Relaxed surfaces of Ti5VC3 (C2/m)

Miller indices refer to the conventional cell with roughly a = 9.3 Å, b = 7.1 Å, c = 7.6 Å, beta = 114.2°. A slab's termination, or an adsorbate's site, needn't be the most stable one. Unless it was free, the lattice is the bulk crystal's, which may come from another functional.

A (010) slab (18 C, 30 Ti and 6 V atoms), relaxed in RPBE:
54
Lattice="7.6632 0 0 -3.7977 8.5677 0 0 0 24.7788" pbc="T T F"
Ti 0 0 7.447
Ti 6.373 2.902 7.494
Ti -2.507 5.666 7.494
C 3.229 1.5 8.733
C 1.933 4.284 8.735
C 0.636 7.068 8.733
Ti 5.095 0.537 8.809
C 7.018 1.428 8.78
Ti 1.293 2.31 8.773
Ti 2.573 6.258 8.773
C -3.153 7.14 8.78
Ti -1.23 8.031 8.809
V 3.814 3.454 8.886
C -1.899 4.284 8.859
V 0.052 5.113 8.886
Ti 0 0 10.261
Ti 6.382 2.828 10.28
Ti -2.517 5.74 10.28
Ti 3.216 1.44 10.932
Ti 1.933 4.284 10.93
Ti 0.65 7.128 10.932
C 0 0 12.389
C 3.832 0 12.389
V 5.749 0.815 12.389
Ti 0.662 1.988 12.389
C 6.369 2.801 12.389
C 2.566 2.855 12.389
Ti 4.467 3.737 12.389
Ti -0.601 4.831 12.389
C 1.3 5.713 12.389
C -2.503 5.767 12.389
Ti 3.203 6.579 12.389
V -1.884 7.753 12.389
Ti 3.216 1.44 13.846
Ti 1.933 4.284 13.849
Ti 0.65 7.128 13.846
Ti 0 0 14.518
Ti 6.382 2.828 14.499
Ti -2.517 5.74 14.499
V 3.814 3.454 15.893
C -1.899 4.284 15.92
V 0.052 5.113 15.893
Ti 5.095 0.537 15.969
C 7.018 1.428 15.999
C 3.229 1.5 16.046
Ti 1.293 2.31 16.005
C 1.933 4.284 16.044
Ti 2.573 6.258 16.005
C -3.153 7.14 15.999
C 0.636 7.068 16.046
Ti -1.23 8.031 15.969
Ti 0 0 17.331
Ti 6.373 2.902 17.285
Ti -2.507 5.666 17.285

A (010) slab with N added as an adsorbate (18 C, 1 N, 30 Ti and 6 V atoms), relaxed in RPBE with the first 36 atoms held:
55
Lattice="7.6632 0 0 -3.7977 8.5677 0 0 0 24.7788" pbc="T T F"
Ti 0 0 6.197
Ti 6.373 2.902 6.244
Ti -2.507 5.666 6.244
C 7.018 1.428 7.53
C 3.229 1.5 7.483
Ti 1.293 2.31 7.523
C 1.933 4.284 7.485
Ti 2.573 6.258 7.523
C -3.153 7.14 7.53
C 0.636 7.068 7.483
Ti 5.095 0.537 7.559
V 3.814 3.454 7.636
C -1.899 4.284 7.609
V 0.052 5.113 7.636
Ti -1.23 8.031 7.559
Ti 0 0 9.011
Ti 6.382 2.828 9.03
Ti -2.517 5.74 9.03
Ti 3.216 1.44 9.682
Ti 1.933 4.284 9.68
Ti 0.65 7.128 9.682
C 0 0 11.139
C 3.832 0 11.139
V 5.749 0.815 11.139
Ti 0.662 1.988 11.139
C 6.369 2.801 11.139
C 2.566 2.855 11.139
Ti 4.467 3.737 11.139
Ti -0.601 4.831 11.139
C 1.3 5.713 11.139
C -2.503 5.767 11.139
Ti 3.203 6.579 11.139
V -1.884 7.753 11.139
Ti 3.216 1.44 12.596
Ti 1.933 4.284 12.599
Ti 0.65 7.128 12.596
Ti -2.509 5.739 13.25
Ti -1.25 2.891 13.259
Ti -3.734 8.549 13.274
C 6.989 1.41 14.568
V 3.813 3.482 14.613
V 0.045 5.137 14.634
Ti 5.103 0.548 14.677
C -1.888 4.28 14.718
Ti 2.592 6.236 14.709
Ti -1.21 8.02 14.707
C 3.256 1.519 14.822
C 1.925 4.28 14.789
C -3.148 7.147 14.801
C 0.674 7.084 14.805
Ti 1.303 2.305 15.013
Ti -2.49 5.674 16.047
Ti -1.156 2.794 16.117
Ti 0.004 0.162 16.152
N 0.375 1.905 16.825

A (010) slab with N added as an adsorbate (18 C, 1 N, 30 Ti and 6 V atoms), relaxed in RPBE with the first 36 atoms held:
55
Lattice="7.6632 0 0 -3.7977 8.5677 0 0 0 24.7788" pbc="T T F"
Ti 0 0 6.197
Ti 6.373 2.902 6.244
Ti -2.507 5.666 6.244
C 7.018 1.428 7.53
C 3.229 1.5 7.483
Ti 1.293 2.31 7.523
C 1.933 4.284 7.485
Ti 2.573 6.258 7.523
C -3.153 7.14 7.53
C 0.636 7.068 7.483
Ti 5.095 0.537 7.559
V 3.814 3.454 7.636
C -1.899 4.284 7.609
V 0.052 5.113 7.636
Ti -1.23 8.031 7.559
Ti 0 0 9.011
Ti 6.382 2.828 9.03
Ti -2.517 5.74 9.03
Ti 3.216 1.44 9.682
Ti 1.933 4.284 9.68
Ti 0.65 7.128 9.682
C 0 0 11.139
C 3.832 0 11.139
V 5.749 0.815 11.139
Ti 0.662 1.988 11.139
C 6.369 2.801 11.139
C 2.566 2.855 11.139
Ti 4.467 3.737 11.139
Ti -0.601 4.831 11.139
C 1.3 5.713 11.139
C -2.503 5.767 11.139
Ti 3.203 6.579 11.139
V -1.884 7.753 11.139
Ti 3.216 1.44 12.596
Ti 1.933 4.284 12.599
Ti 0.65 7.128 12.596
Ti 6.375 2.782 13.255
Ti 5.108 5.762 13.256
Ti 3.862 8.565 13.265
C -1.811 4.319 14.529
V 0.083 5.12 14.61
Ti 5.104 0.517 14.701
Ti 1.303 2.295 14.712
Ti 2.567 6.271 14.707
Ti -1.242 8.049 14.697
C 7.022 1.429 14.778
C 3.243 1.501 14.792
C 1.937 4.279 14.832
C -3.155 7.139 14.786
C 0.61 7.062 14.809
V 3.841 3.461 14.892
Ti 7.653 0.001 16.081
Ti 6.286 2.966 16.096
Ti 5.169 5.556 16.1
N 4.656 3.808 16.674

A (010) slab with H added as an adsorbate (18 C, 1 H, 30 Ti and 6 V atoms), relaxed in r2SCAN with the first 36 atoms held:
55
Lattice="7.5932 0 0 -3.7699 8.497 0 0 0 24.687" pbc="T T F"
Ti 0 0 6.197
Ti -1.279 2.886 6.243
Ti 5.103 5.611 6.243
C 6.949 1.416 7.507
C 3.2 1.493 7.474
Ti 1.276 2.293 7.501
C 1.912 4.249 7.48
Ti 2.547 6.204 7.501
C 0.623 7.004 7.474
C -3.125 7.081 7.507
Ti 5.045 0.53 7.553
V 3.775 3.43 7.62
C -1.885 4.249 7.595
V 0.048 5.067 7.62
Ti -1.221 7.967 7.553
Ti 0 0 8.985
Ti 6.323 2.805 9.004
Ti -2.5 5.692 9.004
Ti 3.184 1.428 9.649
Ti 1.912 4.249 9.648
Ti 0.639 7.069 9.649
C 0 0 11.093
C 3.797 0 11.093
V 5.696 0.806 11.093
Ti 0.656 1.972 11.093
C 2.541 2.83 11.093
C 6.308 2.775 11.093
Ti 4.423 3.707 11.093
Ti -0.6 4.79 11.093
C -2.484 5.722 11.093
C 1.282 5.667 11.093
Ti 3.168 6.525 11.093
V -1.872 7.691 11.093
Ti 3.184 1.428 12.538
Ti 1.912 4.249 12.539
Ti 0.639 7.069 12.538
Ti 0 0 13.202
Ti 6.331 2.794 13.19
Ti -2.507 5.704 13.19
V 3.767 3.428 14.516
V 0.057 5.069 14.517
Ti 5.048 0.528 14.625
C -1.884 4.248 14.564
Ti -1.224 7.969 14.625
C 6.948 1.421 14.707
C 3.208 1.495 14.715
Ti 1.277 2.29 14.667
C 1.912 4.249 14.706
Ti 2.547 6.208 14.666
C 0.616 7.002 14.715
C -3.124 7.077 14.709
Ti 0 0.001 15.987
Ti -1.304 2.962 15.992
Ti 5.127 5.534 15.992
H 5.705 4.247 17.282

A (010) slab with H added as an adsorbate (18 C, 1 H, 30 Ti and 6 V atoms), relaxed in r2SCAN with the first 36 atoms held:
55
Lattice="7.5932 0 0 -3.7699 8.497 0 0 0 24.687" pbc="T T F"
Ti 0 0 6.197
Ti -1.279 2.886 6.243
Ti 5.103 5.611 6.243
C 6.949 1.416 7.507
C 3.2 1.493 7.474
Ti 1.276 2.293 7.501
C 1.912 4.249 7.48
Ti 2.547 6.204 7.501
C 0.623 7.004 7.474
C -3.125 7.081 7.507
Ti 5.045 0.53 7.553
V 3.775 3.43 7.62
C -1.885 4.249 7.595
V 0.048 5.067 7.62
Ti -1.221 7.967 7.553
Ti 0 0 8.985
Ti 6.323 2.805 9.004
Ti -2.5 5.692 9.004
Ti 3.184 1.428 9.649
Ti 1.912 4.249 9.648
Ti 0.639 7.069 9.649
C 0 0 11.093
C 3.797 0 11.093
V 5.696 0.806 11.093
Ti 0.656 1.972 11.093
C 2.541 2.83 11.093
C 6.308 2.775 11.093
Ti 4.423 3.707 11.093
Ti -0.6 4.79 11.093
C -2.484 5.722 11.093
C 1.282 5.667 11.093
Ti 3.168 6.525 11.093
V -1.872 7.691 11.093
Ti 3.184 1.428 12.538
Ti 1.912 4.249 12.539
Ti 0.639 7.069 12.538
Ti 6.325 2.829 13.179
Ti -2.503 5.687 13.194
Ti -3.752 8.482 13.196
V 0.045 5.072 14.546
Ti 5.044 0.527 14.64
C 6.927 1.405 14.581
V 3.756 3.431 14.574
C 5.706 4.23 14.629
Ti -1.221 7.961 14.608
C 3.208 1.498 14.723
C 1.906 4.241 14.709
Ti 2.542 6.193 14.677
C 0.628 7.004 14.716
C -3.137 7.088 14.728
Ti 1.265 2.279 14.786
Ti -1.174 2.846 15.945
Ti 0.036 0.105 15.984
Ti 5.081 5.586 15.952
H 0.506 1.963 16.662

A (010) slab with N added as an adsorbate (18 C, 1 N, 30 Ti and 6 V atoms), relaxed in r2SCAN with the first 36 atoms held:
55
Lattice="7.5932 0 0 -3.7699 8.497 0 0 0 24.687" pbc="T T F"
Ti 0 0 6.197
Ti -1.279 2.886 6.243
Ti 5.103 5.611 6.243
C 6.949 1.416 7.507
C 3.2 1.493 7.474
Ti 1.276 2.293 7.501
C 1.912 4.249 7.48
Ti 2.547 6.204 7.501
C 0.623 7.004 7.474
C -3.125 7.081 7.507
Ti 5.045 0.53 7.553
V 3.775 3.43 7.62
C -1.885 4.249 7.595
V 0.048 5.067 7.62
Ti -1.221 7.967 7.553
Ti 0 0 8.985
Ti 6.323 2.805 9.004
Ti -2.5 5.692 9.004
Ti 3.184 1.428 9.649
Ti 1.912 4.249 9.648
Ti 0.639 7.069 9.649
C 0 0 11.093
C 3.797 0 11.093
V 5.696 0.806 11.093
Ti 0.656 1.972 11.093
C 2.541 2.83 11.093
C 6.308 2.775 11.093
Ti 4.423 3.707 11.093
Ti -0.6 4.79 11.093
C -2.484 5.722 11.093
C 1.282 5.667 11.093
Ti 3.168 6.525 11.093
V -1.872 7.691 11.093
Ti 3.184 1.428 12.538
Ti 1.912 4.249 12.539
Ti 0.639 7.069 12.538
Ti -1.237 2.869 13.195
Ti -2.49 5.693 13.183
Ti -3.7 8.481 13.211
C 6.918 1.397 14.492
V 3.774 3.461 14.534
Ti 5.055 0.544 14.606
C -1.874 4.243 14.638
V 0.04 5.096 14.558
Ti 2.569 6.18 14.633
Ti -1.2 7.954 14.625
C 3.232 1.515 14.741
C 1.904 4.245 14.705
C 0.67 7.026 14.725
C -3.122 7.09 14.731
Ti 1.292 2.288 14.927
Ti -1.132 2.783 16.031
Ti -2.467 5.62 15.955
Ti 0.015 0.167 16.066
N 0.384 1.895 16.717

A (010) slab with N added as an adsorbate (18 C, 1 N, 30 Ti and 6 V atoms), relaxed in r2SCAN with the first 36 atoms held:
55
Lattice="7.5932 0 0 -3.7699 8.497 0 0 0 24.687" pbc="T T F"
Ti 0 0 6.197
Ti -1.279 2.886 6.243
Ti 5.103 5.611 6.243
C 6.949 1.416 7.507
C 3.2 1.493 7.474
Ti 1.276 2.293 7.501
C 1.912 4.249 7.48
Ti 2.547 6.204 7.501
C 0.623 7.004 7.474
C -3.125 7.081 7.507
Ti 5.045 0.53 7.553
V 3.775 3.43 7.62
C -1.885 4.249 7.595
V 0.048 5.067 7.62
Ti -1.221 7.967 7.553
Ti 0 0 8.985
Ti 6.323 2.805 9.004
Ti -2.5 5.692 9.004
Ti 3.184 1.428 9.649
Ti 1.912 4.249 9.648
Ti 0.639 7.069 9.649
C 0 0 11.093
C 3.797 0 11.093
V 5.696 0.806 11.093
Ti 0.656 1.972 11.093
C 2.541 2.83 11.093
C 6.308 2.775 11.093
Ti 4.423 3.707 11.093
Ti -0.6 4.79 11.093
C -2.484 5.722 11.093
C 1.282 5.667 11.093
Ti 3.168 6.525 11.093
V -1.872 7.691 11.093
Ti 3.184 1.428 12.538
Ti 1.912 4.249 12.539
Ti 0.639 7.069 12.538
Ti 6.316 2.755 13.19
Ti 5.054 5.717 13.191
Ti 3.818 8.493 13.199
C -1.79 4.286 14.448
V 0.082 5.074 14.535
Ti 5.057 0.509 14.625
Ti 1.29 2.277 14.636
Ti 2.54 6.221 14.628
Ti -1.236 7.987 14.617
C 6.956 1.417 14.706
C 3.216 1.493 14.707
C 1.92 4.242 14.748
C 0.591 6.996 14.729
C -3.13 7.08 14.717
V 3.804 3.433 14.805
Ti 7.58 0 15.991
Ti 6.214 2.936 16.007
Ti 5.122 5.506 16.012
N 4.597 3.779 16.562

A (010) slab (18 C, 30 Ti and 6 V atoms), relaxed in HSE06+D4 with the first 36 atoms held:
54
Lattice="7.5932 0 0 -3.7699 8.497 0 0 0 24.687" pbc="T T F"
Ti 0 0 6.197
Ti -1.279 2.886 6.243
Ti 5.103 5.611 6.243
C 6.949 1.416 7.507
C 3.2 1.493 7.474
Ti 1.276 2.293 7.501
C 1.912 4.249 7.48
Ti 2.547 6.204 7.501
C 0.623 7.004 7.474
C -3.125 7.081 7.507
Ti 5.045 0.53 7.553
V 3.775 3.43 7.62
C -1.885 4.249 7.595
V 0.048 5.067 7.62
Ti -1.221 7.967 7.553
Ti 0 0 8.985
Ti 6.323 2.805 9.004
Ti -2.5 5.692 9.004
Ti 3.184 1.428 9.649
Ti 1.912 4.249 9.648
Ti 0.639 7.069 9.649
C 0 0 11.093
C 3.797 0 11.093
V 5.696 0.806 11.093
Ti 0.656 1.972 11.093
C 2.541 2.83 11.093
C 6.308 2.775 11.093
Ti 4.423 3.707 11.093
Ti -0.6 4.79 11.093
C -2.484 5.722 11.093
C 1.282 5.667 11.093
Ti 3.168 6.525 11.093
V -1.872 7.691 11.093
Ti 3.184 1.428 12.538
Ti 1.912 4.249 12.539
Ti 0.639 7.069 12.538
Ti 0 0 13.179
Ti 6.325 2.805 13.163
Ti -2.502 5.692 13.163
V 3.759 3.432 14.533
C -1.885 4.249 14.537
V 0.064 5.065 14.533
Ti 5.035 0.522 14.582
Ti -1.212 7.975 14.582
C 6.938 1.416 14.65
C 3.204 1.504 14.684
Ti 1.271 2.297 14.652
C 1.912 4.249 14.675
Ti 2.552 6.2 14.652
C 0.619 6.993 14.684
C -3.115 7.081 14.65
Ti 0 0 15.915
Ti -1.268 2.922 15.874
Ti 5.091 5.575 15.874

A (010) slab with H added as an adsorbate (18 C, 1 H, 30 Ti and 6 V atoms), relaxed in HSE06+D4 with the first 36 atoms held:
55
Lattice="7.5932 0 0 -3.7699 8.497 0 0 0 24.687" pbc="T T F"
Ti 0 0 6.197
Ti -1.279 2.886 6.243
Ti 5.103 5.611 6.243
C 6.949 1.416 7.507
C 3.2 1.493 7.474
Ti 1.276 2.293 7.501
C 1.912 4.249 7.48
Ti 2.547 6.204 7.501
C 0.623 7.004 7.474
C -3.125 7.081 7.507
Ti 5.045 0.53 7.553
V 3.775 3.43 7.62
C -1.885 4.249 7.595
V 0.048 5.067 7.62
Ti -1.221 7.967 7.553
Ti 0 0 8.985
Ti 6.323 2.805 9.004
Ti -2.5 5.692 9.004
Ti 3.184 1.428 9.649
Ti 1.912 4.249 9.648
Ti 0.639 7.069 9.649
C 0 0 11.093
C 3.797 0 11.093
V 5.696 0.806 11.093
Ti 0.656 1.972 11.093
C 2.541 2.83 11.093
C 6.308 2.775 11.093
Ti 4.423 3.707 11.093
Ti -0.6 4.79 11.093
C -2.484 5.722 11.093
C 1.282 5.667 11.093
Ti 3.168 6.525 11.093
V -1.872 7.691 11.093
Ti 3.184 1.428 12.538
Ti 1.912 4.249 12.539
Ti 0.639 7.069 12.538
Ti 0 0 13.181
Ti 6.334 2.795 13.168
Ti -2.511 5.702 13.168
V 3.749 3.439 14.484
C -1.885 4.249 14.508
V 0.074 5.058 14.484
Ti 5.035 0.519 14.567
Ti 1.274 2.292 14.636
Ti 2.549 6.205 14.636
Ti -1.212 7.978 14.567
C 6.934 1.424 14.687
C 3.213 1.507 14.684
C 1.912 4.249 14.668
C 0.61 6.99 14.684
C -3.112 7.073 14.687
Ti 0 0 15.919
Ti -1.29 2.999 15.924
Ti 5.115 5.499 15.924
H 5.703 4.245 17.218

A (010) slab with H added as an adsorbate (18 C, 1 H, 30 Ti and 6 V atoms), relaxed in HSE06+D4 with the first 36 atoms held:
55
Lattice="7.5932 0 0 -3.7699 8.497 0 0 0 24.687" pbc="T T F"
Ti 0 0 6.197
Ti -1.279 2.886 6.243
Ti 5.103 5.611 6.243
C 6.949 1.416 7.507
C 3.2 1.493 7.474
Ti 1.276 2.293 7.501
C 1.912 4.249 7.48
Ti 2.547 6.204 7.501
C 0.623 7.004 7.474
C -3.125 7.081 7.507
Ti 5.045 0.53 7.553
V 3.775 3.43 7.62
C -1.885 4.249 7.595
V 0.048 5.067 7.62
Ti -1.221 7.967 7.553
Ti 0 0 8.985
Ti 6.323 2.805 9.004
Ti -2.5 5.692 9.004
Ti 3.184 1.428 9.649
Ti 1.912 4.249 9.648
Ti 0.639 7.069 9.649
C 0 0 11.093
C 3.797 0 11.093
V 5.696 0.806 11.093
Ti 0.656 1.972 11.093
C 2.541 2.83 11.093
C 6.308 2.775 11.093
Ti 4.423 3.707 11.093
Ti -0.6 4.79 11.093
C -2.484 5.722 11.093
C 1.282 5.667 11.093
Ti 3.168 6.525 11.093
V -1.872 7.691 11.093
Ti 3.184 1.428 12.538
Ti 1.912 4.249 12.539
Ti 0.639 7.069 12.538
Ti 6.327 2.833 13.158
Ti -2.505 5.684 13.176
Ti -3.752 8.484 13.17
C 6.916 1.403 14.547
V 3.741 3.43 14.531
V 0.065 5.069 14.503
Ti 5.038 0.521 14.584
C 5.713 4.232 14.59
Ti 2.549 6.19 14.648
Ti -1.204 7.963 14.552
C 3.21 1.507 14.688
C 1.913 4.239 14.675
C 0.635 6.994 14.682
C -3.127 7.102 14.696
Ti 1.256 2.285 14.752
Ti 0.039 0.098 15.917
Ti -1.175 2.862 15.88
Ti 5.083 5.568 15.886
H 0.496 1.959 16.6

A (010) slab with N added as an adsorbate (18 C, 1 N, 30 Ti and 6 V atoms), relaxed in HSE06+D4 with the first 36 atoms held:
55
Lattice="7.5932 0 0 -3.7699 8.497 0 0 0 24.687" pbc="T T F"
Ti 0 0 6.197
Ti -1.279 2.886 6.243
Ti 5.103 5.611 6.243
C 6.949 1.416 7.507
C 3.2 1.493 7.474
Ti 1.276 2.293 7.501
C 1.912 4.249 7.48
Ti 2.547 6.204 7.501
C 0.623 7.004 7.474
C -3.125 7.081 7.507
Ti 5.045 0.53 7.553
V 3.775 3.43 7.62
C -1.885 4.249 7.595
V 0.048 5.067 7.62
Ti -1.221 7.967 7.553
Ti 0 0 8.985
Ti 6.323 2.805 9.004
Ti -2.5 5.692 9.004
Ti 3.184 1.428 9.649
Ti 1.912 4.249 9.648
Ti 0.639 7.069 9.649
C 0 0 11.093
C 3.797 0 11.093
V 5.696 0.806 11.093
Ti 0.656 1.972 11.093
C 2.541 2.83 11.093
C 6.308 2.775 11.093
Ti 4.423 3.707 11.093
Ti -0.6 4.79 11.093
C -2.484 5.722 11.093
C 1.282 5.667 11.093
Ti 3.168 6.525 11.093
V -1.872 7.691 11.093
Ti 3.184 1.428 12.538
Ti 1.912 4.249 12.539
Ti 0.639 7.069 12.538
Ti -1.239 2.884 13.177
Ti -2.48 5.692 13.16
Ti -3.674 8.481 13.188
C 6.913 1.393 14.431
V 3.761 3.459 14.478
V 0.052 5.101 14.54
Ti 5.063 0.551 14.569
C -1.869 4.249 14.597
Ti 2.581 6.17 14.573
Ti -1.176 7.952 14.62
C 3.25 1.528 14.708
C 1.926 4.246 14.681
C 0.703 7.039 14.693
C -3.114 7.09 14.679
Ti 1.293 2.291 14.844
Ti -2.42 5.623 15.891
Ti 0.051 0.176 16.004
Ti -1.101 2.805 15.974
N 0.377 1.89 16.629

A (010) slab with Cl added as an adsorbate (18 C, 1 Cl, 30 Ti and 6 V atoms), relaxed in r2SCAN with the first 36 atoms held:
55
Lattice="7.5932 0 0 -3.7699 8.497 0 0 0 24.687" pbc="T T F"
Ti 0 0 6.197
Ti -1.279 2.886 6.243
Ti 5.103 5.611 6.243
C 6.949 1.416 7.507
C 3.2 1.493 7.474
Ti 1.276 2.293 7.501
C 1.912 4.249 7.48
Ti 2.547 6.204 7.501
C 0.623 7.004 7.474
C -3.125 7.081 7.507
Ti 5.045 0.53 7.553
V 3.775 3.43 7.62
C -1.885 4.249 7.595
V 0.048 5.067 7.62
Ti -1.221 7.967 7.553
Ti 0 0 8.985
Ti 6.323 2.805 9.004
Ti -2.5 5.692 9.004
Ti 3.184 1.428 9.649
Ti 1.912 4.249 9.648
Ti 0.639 7.069 9.649
C 0 0 11.093
C 3.797 0 11.093
V 5.696 0.806 11.093
Ti 0.656 1.972 11.093
C 2.541 2.83 11.093
C 6.308 2.775 11.093
Ti 4.423 3.707 11.093
Ti -0.6 4.79 11.093
C -2.484 5.722 11.093
C 1.282 5.667 11.093
Ti 3.168 6.525 11.093
V -1.872 7.691 11.093
Ti 3.184 1.428 12.538
Ti 1.912 4.249 12.539
Ti 0.639 7.069 12.538
Ti 0.001 0.001 13.201
Ti 6.326 2.806 13.194
Ti -2.502 5.692 13.194
V 3.765 3.424 14.498
V 0.06 5.072 14.5
Ti 5.049 0.529 14.632
C -1.885 4.249 14.615
Ti -1.225 7.969 14.633
C 6.952 1.419 14.692
C 3.208 1.492 14.71
Ti 1.28 2.291 14.66
C 1.913 4.249 14.699
Ti 2.544 6.208 14.657
C 0.616 7.005 14.71
C -3.128 7.08 14.692
Ti 0 0.001 15.981
Ti -1.284 2.914 16
Ti 5.107 5.585 16
Cl -1.883 4.25 17.931

A (010) slab with Cl added as an adsorbate (18 C, 1 Cl, 30 Ti and 6 V atoms), relaxed in HSE06+D4 with the first 36 atoms held:
55
Lattice="7.5932 0 0 -3.7699 8.497 0 0 0 24.687" pbc="T T F"
Ti 0 0 6.197
Ti -1.279 2.886 6.243
Ti 5.103 5.611 6.243
C 6.949 1.416 7.507
C 3.2 1.493 7.474
Ti 1.276 2.293 7.501
C 1.912 4.249 7.48
Ti 2.547 6.204 7.501
C 0.623 7.004 7.474
C -3.125 7.081 7.507
Ti 5.045 0.53 7.553
V 3.775 3.43 7.62
C -1.885 4.249 7.595
V 0.048 5.067 7.62
Ti -1.221 7.967 7.553
Ti 0 0 8.985
Ti 6.323 2.805 9.004
Ti -2.5 5.692 9.004
Ti 3.184 1.428 9.649
Ti 1.912 4.249 9.648
Ti 0.639 7.069 9.649
C 0 0 11.093
C 3.797 0 11.093
V 5.696 0.806 11.093
Ti 0.656 1.972 11.093
C 2.541 2.83 11.093
C 6.308 2.775 11.093
Ti 4.423 3.707 11.093
Ti -0.6 4.79 11.093
C -2.484 5.722 11.093
C 1.282 5.667 11.093
Ti 3.168 6.525 11.093
V -1.872 7.691 11.093
Ti 3.184 1.428 12.538
Ti 1.912 4.249 12.539
Ti 0.639 7.069 12.538
Ti 7.592 0 13.18
Ti 6.326 2.806 13.172
Ti -2.505 5.69 13.172
V 3.749 3.431 14.463
V 0.073 5.065 14.463
Ti 5.036 0.522 14.573
Ti 1.279 2.292 14.625
C -1.885 4.248 14.554
Ti 2.543 6.204 14.625
Ti -1.213 7.975 14.575
C 6.942 1.421 14.669
C 3.21 1.5 14.677
C 1.911 4.248 14.665
C 0.613 6.996 14.677
C -3.119 7.076 14.669
Ti -0.001 0 15.913
Ti -1.285 2.94 15.925
Ti 5.108 5.557 15.925
Cl 5.707 4.248 17.855

A (010) slab (18 C, 30 Ti and 6 V atoms), relaxed in r2SCAN:
54
Lattice="7.5932 0 0 -3.7699 8.497 0 0 0 24.687" pbc="T T F"
Ti 0 0 7.447
Ti -1.279 2.886 7.493
Ti 5.103 5.611 7.493
C 3.2 1.493 8.724
C 1.912 4.249 8.73
C 0.623 7.004 8.724
Ti 5.045 0.53 8.803
C 6.949 1.416 8.757
Ti 1.276 2.293 8.751
C -1.885 4.249 8.845
Ti 2.547 6.204 8.751
C -3.125 7.081 8.757
Ti -1.221 7.967 8.803
V 3.775 3.43 8.87
V 0.048 5.067 8.87
Ti 0 0 10.235
Ti 6.323 2.805 10.254
Ti -2.5 5.692 10.254
Ti 3.184 1.428 10.899
Ti 1.912 4.249 10.898
Ti 0.639 7.069 10.899
C 0 0 12.343
C 3.797 0 12.343
V 5.696 0.806 12.343
Ti 0.656 1.972 12.343
C 2.541 2.83 12.343
C 6.308 2.775 12.343
Ti 4.423 3.707 12.343
Ti -0.6 4.79 12.343
C -2.484 5.722 12.343
C 1.282 5.667 12.343
Ti 3.168 6.525 12.343
V -1.872 7.691 12.343
Ti 3.184 1.428 13.788
Ti 1.912 4.249 13.789
Ti 0.639 7.069 13.788
Ti 6.323 2.805 14.433
Ti -2.5 5.692 14.433
Ti 0 0 14.452
V 3.775 3.43 15.817
C -1.885 4.249 15.842
V 0.048 5.067 15.817
Ti 5.045 0.53 15.884
C 6.949 1.416 15.93
Ti 1.276 2.293 15.936
Ti 2.547 6.204 15.936
C -3.125 7.081 15.93
Ti -1.221 7.967 15.884
C 3.2 1.493 15.963
C 1.912 4.249 15.957
C 0.623 7.004 15.963
Ti 0 0 17.24
Ti -1.279 2.886 17.194
Ti 5.103 5.611 17.194

A (010) slab with S added as an adsorbate (18 C, 1 S, 30 Ti and 6 V atoms), relaxed in r2SCAN with the first 33 atoms held:
55
Lattice="7.5932 0 0 -3.7699 8.497 0 0 0 24.687" pbc="T T F"
Ti 0 0 6.197
Ti -1.279 2.886 6.243
Ti 5.103 5.611 6.243
C 6.949 1.416 7.507
C 3.2 1.493 7.474
Ti 1.276 2.293 7.501
C 1.912 4.249 7.48
Ti 2.547 6.204 7.501
C 0.623 7.004 7.474
C -3.125 7.081 7.507
Ti 5.045 0.53 7.553
V 3.775 3.43 7.62
C -1.885 4.249 7.595
V 0.048 5.067 7.62
Ti -1.221 7.967 7.553
Ti 0 0 8.985
Ti 6.323 2.805 9.004
Ti -2.5 5.692 9.004
Ti 3.184 1.428 9.649
Ti 1.912 4.249 9.648
Ti 0.639 7.069 9.649
C 0 0 11.093
C 3.797 0 11.093
V 5.696 0.806 11.093
Ti 0.656 1.972 11.093
C 2.541 2.83 11.093
C 6.308 2.775 11.093
Ti 4.423 3.707 11.093
Ti -0.6 4.79 11.093
C -2.484 5.722 11.093
C 1.282 5.667 11.093
Ti 3.168 6.525 11.093
V -1.872 7.691 11.093
Ti 3.188 1.432 12.536
Ti 1.922 4.252 12.539
Ti 0.634 7.066 12.541
Ti 7.563 0.002 13.208
Ti 6.321 2.804 13.182
Ti 5.068 5.664 13.19
V 3.78 3.42 14.54
V 0.062 5.049 14.539
Ti 5.04 0.531 14.605
Ti 1.275 2.31 14.637
C -1.887 4.255 14.616
C -3.105 7.09 14.619
Ti -1.219 7.974 14.577
C 6.954 1.416 14.72
C 3.193 1.491 14.72
C 1.924 4.26 14.699
C 0.606 6.986 14.736
Ti 2.533 6.207 14.908
Ti -1.247 2.911 15.938
Ti 5.027 5.655 15.994
Ti 3.828 8.415 16.036
S 3.324 6.545 17.377
